Relaxed structures: amorphous Zn50Sn21In20Hf9 oxide

A learned potential made each cell by melting and quenching, and DFT then relaxed it at 0 K.

A cell of the glass, with its volume free (Hf4In8O59Sn9Zn21), relaxed in r2SCAN+rVV10:
101
Lattice="10.7533 0 0 0 10.7533 0 0 0 10.7533" pbc="T T T"
Sn 6.778 7.155 0.015
Hf 6.781 1.636 0.252
O 1.593 2.071 0.286
O 10.454 4.358 0.295
O 0.653 7.228 0.426
Zn 9.111 9.616 0.396
O 2.952 5.846 0.455
O 8.712 7.703 0.679
O 2.672 8.815 0.971
O 8.052 0.332 1.088
Zn 3.6 2.01 1.086
O 5.572 8.436 1.138
O 0.149 10.256 1.101
Sn 4.249 9.929 1.619
O 7.347 3.172 1.675
O 4.251 3.782 1.726
O 6.695 6.082 1.747
O 5.377 0.949 1.8
Zn 9.38 3.657 1.794
Zn 0.859 1.315 2.013
In 0.885 8.486 2.13
O 2.674 0.567 2.25
Sn 2.949 5.303 2.359
Zn 8.972 0.651 2.667
O 10.129 2.151 2.735
Sn 6.13 4.383 2.715
Zn 8.513 6.924 2.706
O 9.466 5.133 3.139
In 5.639 7.525 3.138
O 1.983 6.837 3.279
O 1.74 4.109 3.402
O 4.558 5.716 3.463
O 10.126 7.715 3.539
O 7.42 8.317 3.539
O 4.231 9.074 3.51
Zn 5.246 1.565 3.584
O 1.234 9.478 3.994
Zn 2.329 0.275 4.22
O 6.941 5.547 4.293
In 0.326 5.823 4.321
O 5.948 3.19 4.367
O 9.242 10.568 4.359
O 3.581 1.71 4.568
O 6.298 0.422 4.832
Zn 8.479 4.525 4.766
Zn 7.459 9.666 4.816
In 2.804 8.104 4.97
Sn 2.309 3.141 5.093
Sn 10.313 8.991 5.13
O 1.068 1.616 5.502
Zn 9.856 1.187 5.649
O 8.808 2.86 5.694
In 5.422 5.132 5.714
O 0.847 7.457 5.82
Zn 4.749 10.562 5.773
O 1.083 4.535 6.018
O 4.295 7.032 5.982
O 3.005 9.92 6
In 6.804 2.041 6.152
O 9.436 5.583 6.226
O 3.663 4.044 6.298
O 8.44 8.747 6.37
O 10.747 10.201 6.697
Zn 10.152 3.78 6.85
Zn 1.709 0.307 6.956
Zn 8.223 6.916 7.098
O 8.12 0.744 7.151
O 4.968 1.221 7.247
O 6.464 6.23 7.221
O 6.143 3.665 7.25
Zn 0.212 6.467 7.308
O 5.613 9.406 7.256
Zn 2.478 5.093 7.493
Zn 4.313 2.857 8.001
Sn 5.012 7.429 7.956
Sn 7.486 9.829 8.104
O 10.653 2.554 8.297
Zn 10.48 9.132 8.319
O 3.028 6.662 8.362
O 9.686 7.362 8.511
O 2.571 0.77 8.551
Zn 9.135 1.43 8.733
Hf 4.457 10.646 8.74
O 0.548 5.328 8.839
O 2.842 3.773 8.993
O 6.941 8.131 9.027
In 6.853 4.294 9.067
O 1.396 9.037 9.203
O 4.138 8.69 9.312
O 9.159 10.241 9.265
O 6.34 0.208 9.52
O 8.026 2.603 9.737
Hf 0.948 3.465 9.702
O 5.408 6.003 9.698
O 5.332 2.978 10.013
O 8.045 5.613 10.045
Sn 2.477 7.572 10.096
Hf 9.956 6.224 10.238
Zn 4.174 4.57 10.345
In 1.713 10.72 10.39
O 3.846 0.283 10.669

A cell of the glass, with its volume free (Hf4In8O59Sn9Zn21), relaxed in r2SCAN+rVV10:
101
Lattice="10.8752 0 0 0 10.8752 0 0 0 10.8752" pbc="T T T"
Sn 6.668 3.332 0.112
O 7.38 10.014 0.182
Hf 2.025 10.377 0.328
O 7.567 6.684 0.444
O 9.476 1.759 0.522
Zn 3.332 4.148 0.455
O 5.193 4.519 0.461
O 3.922 0.065 0.895
In 0.635 2.364 0.933
O 0.369 4.46 0.897
O 5.063 7.732 0.856
O 6.081 1.748 1.213
In 9.338 5.613 1.18
Zn 10.351 8.717 1.175
O 3.055 5.967 1.255
In 7.022 8.463 1.442
O 2.331 8.62 1.423
O 7.954 3.999 1.472
O 2.667 2.799 1.654
O 0.958 0.321 1.855
O 10.821 6.967 1.935
Zn 1.357 5.726 2.109
Zn 8.573 2.045 2.278
In 4.352 1.536 2.378
O 8.917 8.596 2.4
Zn 4.441 6.783 2.455
O 10.588 2.595 2.825
O 6.48 9.432 3.2
Zn 2.199 8.56 3.337
O 9.107 0.462 3.51
O 9.06 5.47 3.451
Zn 2.52 3.422 3.61
Sn 0.205 0.842 3.71
In 7.157 4.561 3.727
O 5.522 5.826 3.665
Zn 9.83 7.266 3.66
O 4.409 3.098 3.807
O 7.529 2.585 3.902
Zn 10.467 4.175 3.926
O 1.455 4.97 3.936
O 4.103 0.183 4.022
Zn 8.266 9.663 3.967
O 3.961 7.933 4.094
O 1.42 10.098 4.354
O 1.743 1.843 4.559
O 0.844 7.636 4.551
Sn 5.251 9.541 4.708
O 9.157 8.377 5.263
O 10.048 3.075 5.418
In 8.401 1.497 5.465
Zn 1.646 6.189 5.5
Sn 4.987 6.418 5.541
Sn 2.742 0.43 5.554
Zn 4.699 3.183 5.649
O 10.213 0.164 5.796
Hf 0.159 9.112 5.804
O 6.897 10.7 5.792
O 6.773 5.276 5.851
O 6.048 8.044 5.859
O 4.226 10.089 6.448
O 6.298 2.626 6.621
O 4.168 4.855 6.561
O 3.175 7.204 6.711
O 3.629 1.836 6.754
Zn 9.179 7.13 6.845
O 1.668 10.203 6.992
O 1.308 5.079 7.064
Zn 6.967 9.105 7.148
Hf 10.661 3.729 7.167
O 9.174 5.255 7.251
In 5.552 0.842 7.411
Sn 7.432 4.129 7.352
O 0.05 7.987 7.408
O 1.063 2.117 7.493
O 8.762 2.54 7.457
Zn 0.151 0.421 7.636
Zn 3.132 8.957 7.712
Sn 3.022 5.66 8.105
O 8.119 8.028 8.281
O 6.333 10.25 8.616
Sn 2.707 2.101 8.661
O 9.544 0.076 8.755
O 4.488 1.432 9.21
O 10.409 3.486 9.222
O 7.095 4.756 9.24
O 2.788 3.994 9.342
O 4.404 6.597 9.284
Zn 0.219 7.878 9.3
Zn 8.222 6.432 9.38
Zn 8.228 9.68 9.391
Hf 9.171 1.866 9.471
O 1.788 6.571 9.543
O 7.185 1.987 9.633
O 3.021 9.222 9.638
Zn 0.505 5.049 9.928
O 1.592 1.252 10.117
O 9.978 6.415 10.088
Zn 5.825 6.177 10.545
O 0.317 9.342 10.527
In 5.662 0.226 10.558
Sn 3.229 7.533 10.761

A cell of the glass, with its volume free (Hf4In8O56Sn8Zn20), relaxed in r2SCAN+rVV10:
96
Lattice="10.6518 0 0 0 10.6518 0 0 0 10.6518" pbc="T T T"
O 8.504 5.465 0.283
Hf 0.04 1.54 0.476
O 10.589 7.903 0.453
O 0.754 5.209 0.711
Zn 4.676 10.215 0.747
O 1.19 10.458 0.893
Zn 2.762 1.92 1.003
O 4.448 2.912 1.249
Zn 7.163 6.655 1.157
In 9.529 9.519 1.324
Zn 9.779 4.295 1.372
Zn 4.34 4.842 1.409
O 6.314 0.193 1.571
Hf 1.363 6.891 1.603
O 5.099 8.416 1.748
O 9.236 1.178 1.841
O 3.504 0.46 2.032
O 1.135 2.324 2.038
O 7.916 8.335 1.974
O 3.064 5.855 2.34
O 5.83 5.708 2.45
O 2.51 8.416 2.612
In 5.336 1.682 2.703
O 6.998 3.035 2.704
Sn 6.539 9.42 2.982
O 10.558 9.803 3.087
Sn 1.879 10.26 3.053
Sn 4.188 7.296 3.163
O 9.704 3.814 3.252
O 0.292 6.735 3.26
Sn 8.515 2.008 3.543
In 0.933 2.788 4.05
O 7.822 0.019 4.113
Hf 6.516 4.559 4.09
Zn 9.707 5.613 4.084
O 5.137 0.077 4.216
O 4.718 2.947 4.292
O 5.789 7.971 4.298
O 2.29 1.147 4.417
O 7.934 5.82 4.839
Zn 1.327 7.327 4.84
O 9.996 1.571 4.868
O 3.3 7.101 4.969
In 9.834 9.941 5.027
O 1.637 4.414 5.107
O 1.332 9.267 5.071
O 7.553 3.1 5.168
O 5.214 5.279 5.432
Sn 4.043 1.306 5.483
Zn 3.521 4.316 5.461
Zn 6.717 9.983 5.801
O 8.31 8.71 5.886
O 10.489 6.485 5.952
Sn 4.959 7.207 6.166
Hf 8.522 6.837 6.595
O 5.79 0.902 6.696
O 3.87 2.899 6.805
O 5.206 9.077 6.794
In 6.558 2.793 6.898
In 0.471 4.708 6.935
Zn 1.595 9.863 6.863
Zn 9.867 1.737 6.994
O 10.319 10.512 7.021
O 3.132 0.335 7.135
O 0.801 2.735 7.324
O 6.622 6.803 7.328
O 3.856 6.555 7.706
O 9.129 5.165 7.904
O 8.254 2.109 7.991
Zn 2.511 2.12 8.107
Sn 4.833 10.433 8.24
O 6.192 4.075 8.49
O 8.965 7.807 8.526
O 1.281 8.8 8.478
Zn 2.297 7.141 8.576
Zn 10.003 9.45 8.592
O 1.125 5.587 8.71
Zn 5.252 5.758 8.748
Zn 7.044 8.158 8.883
O 6.644 10.025 9.06
O 4.334 1.443 9.3
In 8.246 3.851 9.342
Zn 7.775 0.839 9.615
In 10.028 6.378 9.722
O 3.937 9.477 9.79
O 1.817 2.341 10.005
Sn 5.218 3.014 10.006
Zn 1.881 4.311 10.033
O 9.511 0.009 10.098
O 3.994 4.66 10.061
O 6.112 6.939 10.119
Zn 1.926 9.281 10.259
O 9.869 3.164 10.395
O 7.04 2.446 10.463
O 2.589 7.353 10.587
Zn 4.443 7.676 10.592

A cell of the glass, with its volume free (Hf3In8O57Sn9Zn21), relaxed in r2SCAN+rVV10:
98
Lattice="10.7364 0 0 0 10.7364 0 0 0 10.7364" pbc="T T T"
O 2.074 6.904 0.017
O 3.888 1.514 0.113
Zn 6.237 4.944 0.112
Zn 8.153 7.523 0.069
Zn 10.115 9.94 0.103
O 6.279 6.874 0.19
O 10.066 7.702 0.46
O 4.06 8.858 0.655
O 7.242 9.136 0.907
In 5.684 1.877 1.102
O 3.121 4.377 1.253
O 8.778 2.781 1.588
In 1.152 4.08 1.624
Zn 2.917 7.416 1.628
Hf 5.586 8.114 1.681
O 1.215 1.953 1.824
O 6.053 3.895 1.825
O 9.628 10.54 1.858
O 4.607 6.409 2.027
Sn 10.331 7.084 2.347
O 8.298 6.571 2.352
Sn 7.827 10.142 2.538
O 6.351 0.684 2.591
O 10.408 5.111 2.578
In 8.117 4.449 2.667
Sn 4.372 4.59 2.813
In 9.937 1.638 2.894
O 1.553 7.283 2.938
O 4.179 8.594 3.52
O 6.748 8.636 3.459
In 2.309 1.826 3.704
O 4.268 2.682 3.692
O 9.806 8.314 3.845
O 1.693 3.831 3.879
O 0.587 0.797 4.202
O 9.116 3.175 4.2
O 8.71 0.035 4.331
O 6.822 5.319 4.251
O 3.865 5.737 4.464
In 8.086 7.078 4.492
Sn 2.722 7.545 4.584
Zn 10.677 4.264 4.716
Hf 5.484 9.034 5.078
Hf 10.535 9.879 5.071
O 1.678 9.175 5.245
O 9.404 5.662 5.431
O 5.579 0.171 5.54
Zn 7.58 0.982 5.506
O 6.718 2.638 5.573
Zn 2.489 4.507 5.648
Zn 5.483 5.353 5.646
O 3.003 1.148 5.694
Sn 4.818 2.097 5.724
Zn 7.976 4.129 5.652
O 1.696 6.375 5.918
O 7.061 8.152 6.022
O 3.998 8.165 6.142
O 4.246 3.97 6.366
O 0.9 3.53 6.467
Zn 10.587 6.707 6.598
O 9.775 8.55 6.552
Zn 2.937 9.923 6.621
O 0.189 0.254 6.88
Zn 1.516 1.684 6.865
O 6.901 5.047 7.114
O 7.967 0.312 7.32
Zn 2.737 6.661 7.584
Sn 8.072 8.943 7.686
O 5.062 2.002 7.842
Zn 5.634 3.959 7.987
Zn 0.354 9.434 8.049
Zn 9.613 0.982 8.231
O 9.467 3.006 8.3
O 10.292 5.766 8.314
Zn 8.339 5.406 8.424
O 1.408 7.954 8.407
O 3.156 10.244 8.447
Sn 0.606 3.963 8.471
O 6.226 9.364 8.491
O 2.305 5 8.55
In 6.299 0.621 8.702
O 1.856 2.25 8.785
O 7.838 7.272 8.796
O 4.034 7.184 8.943
Zn 5.863 7.543 9.093
O 9.43 9.61 9.057
Zn 3.736 2.634 9.244
O 4.843 4.24 9.696
Sn 2.854 8.737 9.734
Zn 0.388 6.798 9.766
O 10.229 1.213 10.163
O 7.111 1.773 10.224
O 8.022 4.619 10.203
Zn 3.35 5.466 10.155
Sn 9.009 2.868 10.344
O 0.146 3.991 10.497
In 1.702 1.145 10.628
O 1.387 9.851 10.644

A cell of the glass, with its volume free (Hf4In8O56Sn8Zn20), relaxed in r2SCAN+rVV10:
96
Lattice="10.7007 0 0 0 10.7007 0 0 0 10.7007" pbc="T T T"
O 7.812 9.532 0.125
In 8.09 2.745 0.423
O 3.837 2.589 0.487
Hf 3.312 9.175 0.496
O 9.543 1.391 0.694
O 9.489 4.411 0.703
Zn 10.595 9.139 1.13
O 4.737 10.574 1.081
O 1.673 4.922 1.172
Zn 3.531 6.017 1.259
O 1.264 2.11 1.409
O 6.373 3.427 1.401
Hf 7.788 7.868 1.404
O 1.672 9.795 1.616
Hf 5.418 1.631 1.863
O 9.745 7.418 1.851
Zn 10.581 5.413 2.007
O 6.451 6.536 1.961
O 3.605 7.782 1.994
Sn 2.709 3.249 2.088
Sn 10.603 1.175 2.48
O 4.152 4.696 2.548
Zn 6.199 4.811 2.742
O 6.853 9.033 2.706
O 9.701 10.127 2.665
O 3.87 1.863 3.093
In 5.217 7.891 3.417
O 6.567 1.133 3.468
O 9.828 2.595 3.61
In 2.237 9.535 3.569
O 1.831 3.856 3.767
Zn 7.91 10.24 3.759
O 10.063 5.47 3.894
Zn 10.071 7.403 3.921
O 4.153 9.543 4.169
O 1.047 0.432 4.317
O 6.939 4.099 4.314
Zn 3.372 4.856 4.324
Zn 4.869 0.619 4.442
Zn 7.87 2.404 4.646
O 1.027 8.239 4.713
O 3.629 6.731 4.832
O 8.897 8.62 4.824
Hf 0.191 3.806 4.916
O 6.436 6.897 4.875
Zn 8.23 5.254 5.011
O 8.671 0.607 5.393
In 10.332 9.972 5.586
O 6.396 9.689 5.893
O 9.181 3.643 5.963
O 4.177 4.07 5.967
O 3.956 0.873 6.139
Zn 2.02 1.024 6.093
O 1.155 5.388 6.126
Sn 2.143 7.244 6.165
O 1.399 2.828 6.338
In 5.145 5.953 6.258
Sn 7.541 7.969 6.262
O 8.721 6.364 6.49
O 6.826 2.208 6.653
Zn 4.945 2.389 6.817
Zn 4.635 9.801 6.888
Sn 7.52 0.317 7.094
O 3.018 8.828 7.104
O 0.797 10.581 7.18
Sn 2.537 4.131 7.343
Zn 10.357 5.975 7.458
O 3.38 6.095 7.46
O 8.547 9.253 7.527
O 6.187 7.119 7.6
O 0.663 7.655 7.555
In 8.415 3.233 7.792
O 5.875 10.62 8.275
O 3.929 2.951 8.441
O 8.684 1.281 8.49
Sn 1.526 9.245 8.537
O 9.799 4.588 8.688
O 1.776 4.816 9.031
O 0.963 2.066 9.275
Zn 8.857 8.732 9.326
O 7.224 3.946 9.437
Zn 2.914 6.321 9.351
Zn 5.906 6.964 9.5
Zn 10.249 0.804 9.58
O 2.822 10.449 9.586
Zn 2.786 1.663 9.703
Zn 8.575 5.411 9.927
O 10.58 9.531 9.854
In 5.225 3.677 10.049
O 2.22 7.927 10.01
O 7.87 7.11 10.098
O 4.582 5.67 10.249
O 5.084 8.538 10.232
Sn 6.086 10.275 10.204
In 0.53 3.772 10.3
O 6.402 1.486 10.64

A cell of the glass, with its volume free (Hf3In10O60Sn9Zn21), relaxed in r2SCAN+rVV10:
103
Lattice="10.8458 0 0 0 10.8458 0 0 0 10.8458" pbc="T T T"
O 3.621 6.11 0.018
Zn 7.576 9.933 0.096
O 4.137 3.139 0.289
O 6.986 2.569 0.405
Sn 5.094 7.5 0.372
O 0.872 7.489 0.475
O 1.828 10.761 0.678
O 9.852 4.391 0.947
Zn 9.736 7.849 0.94
O 3.735 8.883 0.873
In 0.745 5.484 1.123
O 4.973 0.894 1.245
O 6.406 8.753 1.349
In 2.854 1.798 1.501
In 7.789 4.982 1.505
O 5.839 6.06 1.592
Zn 1.585 9.011 1.632
O 10.629 1.421 1.727
In 4.177 4.773 1.689
O 7.718 0.268 1.778
O 2.187 4.28 2.04
Zn 4.934 9.954 2.09
O 8.608 6.762 2.196
Sn 6.513 1.959 2.278
Zn 9.875 3.066 2.37
O 10.347 8.969 2.397
Sn 9.549 10.737 2.4
O 7.975 3.33 2.838
O 5.228 3.473 2.875
Zn 6.941 7.631 2.898
O 0.569 6.381 3.308
O 2.542 1.139 3.388
O 2.128 8.943 3.437
Zn 1.301 4.676 3.805
Zn 9.624 7.145 3.841
O 4.783 9.444 3.962
O 6.341 1.24 4.106
O 10.668 3.295 4.107
O 6.105 6.399 4.273
O 9.346 0.168 4.388
Zn 5.768 4.41 4.444
O 8.013 8.373 4.517
Zn 1.35 2.113 4.584
Hf 1.601 7.588 4.764
Zn 4.615 7.675 4.84
In 2.919 10.463 4.77
O 2.447 3.673 4.891
O 3.213 6.376 4.87
Zn 7.914 1.554 5.03
Zn 5.803 10.573 5.126
O 9.172 5.935 5.535
O 7.249 3.691 5.65
O 10.547 8.278 5.555
In 9.413 3.866 5.704
Sn 8.959 9.596 5.841
In 7.237 6.909 5.932
O 1.577 0.86 6.062
O 2.401 8.892 6.092
O 4.78 4.408 6.164
O 1.159 6.062 6.329
O 4.341 0.184 6.445
Sn 2.805 4.794 6.426
O 8.984 1.906 6.511
O 7.174 10.436 6.468
O 5.448 8.066 6.652
O 0.083 3.63 7.101
Hf 10.354 6.808 7.096
In 0.015 1.502 7.361
Sn 6.219 3.786 7.379
O 8.489 7.879 7.419
Zn 3.077 1.322 7.464
O 9.641 10.429 7.581
O 6.717 5.719 7.68
Zn 1.745 9.551 7.732
O 2.547 3.166 7.782
Zn 7.959 0.717 7.946
Zn 4.862 6.768 7.96
In 5.238 9.787 7.972
O 3.278 5.762 8.202
O 0.51 8.074 8.427
O 7.111 2.391 8.554
O 9.575 5.707 8.584
O 1.171 0.319 8.746
O 4.939 3.464 8.901
O 3.333 8.77 8.877
Zn 10.726 4.131 8.952
O 4.085 0.667 9.156
Sn 7.844 6.656 9.151
Zn 9.923 9.273 9.155
O 5.964 7.611 9.423
O 6.63 10.764 9.415
O 9.983 2.313 9.454
Sn 2.993 3.895 9.59
In 2.1 7.103 9.555
O 1.326 5.066 9.885
Hf 5.561 1.82 10.006
Zn 8.38 3.248 10.033
O 8.625 8.151 10.245
O 7.527 5.041 10.284
Zn 3.166 10.187 10.257
Sn 0.343 1.02 10.555
O 1.746 2.479 10.641
O 9.753 10.434 10.742
